Relaxed point defects in AgGaSe2 (I-42d)

Each is one defect in a periodic cell, named by the atoms that it adds and removes. Nearby atoms may have rearranged, and its site needn't be the most stable one. Unless it was free, the lattice is the bulk crystal's, which may come from another functional.

One Ag vacancy (Ag15Ga16Se32), relaxed in r2SCAN:
63
Lattice="-12.0309 0 0 0 -12.0309 0 6.0155 6.0155 10.9963" pbc="T T T"
Ga -9.053 -9.051 0.028
Ag -6.015 -6.015 0
Ag 0 -6.015 0.032
Ga -2.978 -2.98 0.028
Se -10.388 -10.653 1.215
Se -1.642 -1.378 1.215
Se -4.337 -10.517 1.37
Se -7.718 -7.524 1.38
Se -1.697 -7.536 1.395
Se -10.334 -4.494 1.395
Se -4.313 -4.507 1.38
Se -7.694 -1.514 1.37
Ag 0.079 -9.111 2.653
Ag -0.079 -2.92 2.653
Ga -9.04 0.035 2.685
Ga -2.991 -0.035 2.685
Ag -6.009 -9.011 2.763
Ga -9.033 -6.018 2.756
Ga -2.998 -6.013 2.756
Ag -6.022 -3.02 2.763
Se 1.483 -7.352 4.109
Se -4.507 -7.318 4.146
Se -7.524 -4.713 4.146
Se -1.483 -4.679 4.109
Se -4.504 -1.311 4.115
Se 1.509 -1.312 4.086
Se -7.527 1.311 4.115
Se -1.509 1.312 4.086
Ag -9.007 -9.008 5.501
Ga -6.015 -6.015 5.541
Ga 0 -6.015 5.498
Ag -3.024 -3.023 5.501
Ag 2.993 -2.992 5.495
Ga -6.015 0 5.498
Ga 0 0 5.455
Ag -2.993 2.992 5.495
Se -1.302 -1.508 6.85
Se 1.302 1.508 6.85
Se -7.328 -7.525 6.91
Se -1.337 -7.498 6.888
Se -4.703 -4.506 6.91
Se 1.337 -4.533 6.888
Se -7.326 -1.512 6.882
Se -4.704 1.512 6.882
Ga 0.002 -3.018 8.24
Ag -2.995 -0.007 8.234
Ag 2.995 0.007 8.234
Ga -0.002 3.018 8.24
Ag -3.095 -6.095 8.344
Ag 3.095 -5.936 8.344
Ga -6.05 -3.024 8.311
Ga -5.981 3.024 8.311
Se -1.521 -4.319 9.601
Se -4.501 -1.679 9.626
Se 1.509 -1.703 9.617
Se -1.509 1.703 9.617
Se 4.501 1.679 9.626
Se 1.521 4.319 9.601
Se 4.637 -4.373 9.781
Se -4.637 4.373 9.781
Ag 0 -6.015 10.965
Ga 3.036 -3.038 10.968
Ga -3.036 3.038 10.968
